Relaxed structures: Pnma BaCl2(001) on Pnma PbCl2(001)

1 cell of BaCl2(001) on 1 of PbCl2(001), with [010] along [010]; the film is strained by −3.3% and −3.9% in the plane and +3.4% along its normal. The learned potential PET-MAD placed the film on the substrate, for up to three pairs of terminations. DFT then relaxed up to 6 Å on each side of the interface, with the rest of the substrate held and the rest of the film rigid, and the same atoms of each slab alone.

The interface (8 Ba, 32 Cl and 8 Pb atoms), relaxed in r2SCAN+rVV10:
48
Lattice="4.524 0 0 0 7.5669 0 0 0 50.4" pbc="T T F"
Cl 3.391 7.47 7.11
Cl 1.132 2.604 7.763
Pb 1.129 5.754 7.865
Pb 3.393 1.765 9.297
Cl 3.39 4.725 9.301
Cl 1.132 7.31 10.087
Cl 1.133 3.644 11.699
Pb 3.393 5.584 12.279
Cl 3.393 1.077 12.476
Cl 1.131 6.49 13.834
Pb 1.131 1.983 14.032
Cl 3.393 3.947 14.624
Cl 3.393 0.163 16.214
Pb 1.131 5.766 16.806
Cl 1.131 2.707 17.003
Cl 3.393 4.86 18.361
Pb 3.393 1.801 18.559
Cl 1.132 7.417 19.166
Cl 1.136 3.692 20.825
Pb 3.391 5.607 21.303
Cl 3.394 1.179 21.57
Cl 1.133 6.579 22.822
Pb 1.125 1.955 23.215
Cl 3.396 4.06 23.758
Cl 3.4 0.226 25.295
Ba 1.138 5.714 25.785
Cl 1.14 2.658 26.169
Cl 3.401 4.895 27.647
Ba 3.401 1.876 28.107
Cl 1.14 7.313 28.646
Cl 1.141 3.531 30.115
Ba 3.403 5.669 30.616
Cl 3.4 1.128 31.125
Cl 1.14 6.468 32.503
Ba 1.138 1.929 33.01
Cl 3.403 4.061 33.506
Cl 3.403 0.28 34.995
Ba 1.138 5.715 35.492
Cl 1.14 2.688 35.996
Cl 3.4 4.915 37.374
Ba 3.402 1.888 37.882
Cl 1.139 7.317 38.406
Cl 1.137 3.542 39.857
Ba 3.397 5.655 40.493
Cl 3.4 1.092 40.808
Cl 1.137 6.486 42.456
Ba 1.136 1.96 42.568
Cl 3.401 3.749 43.29

The strained slab of Pnma BaCl2(001) alone (8 Ba and 16 Cl atoms), relaxed in r2SCAN+rVV10:
24
Lattice="4.524 0 0 0 7.5669 0 0 0 32" pbc="T T F"
Cl 3.4 7.549 6.963
Ba 1.137 5.753 7.678
Cl 1.136 2.712 7.781
Cl 3.401 4.878 9.437
Ba 3.397 1.875 9.741
Cl 1.137 7.334 10.384
Cl 1.138 3.533 11.833
Ba 3.403 5.669 12.363
Cl 3.4 1.128 12.871
Cl 1.14 6.468 14.25
Ba 1.138 1.929 14.756
Cl 3.403 4.061 15.253
Cl 3.403 0.28 16.742
Ba 1.138 5.715 17.239
Cl 1.14 2.688 17.743
Cl 3.4 4.915 19.121
Ba 3.402 1.888 19.629
Cl 1.139 7.317 20.152
Cl 1.137 3.542 21.604
Ba 3.397 5.655 22.239
Cl 3.4 1.092 22.555
Cl 1.137 6.486 24.203
Ba 1.136 1.96 24.314
Cl 3.401 3.749 25.037
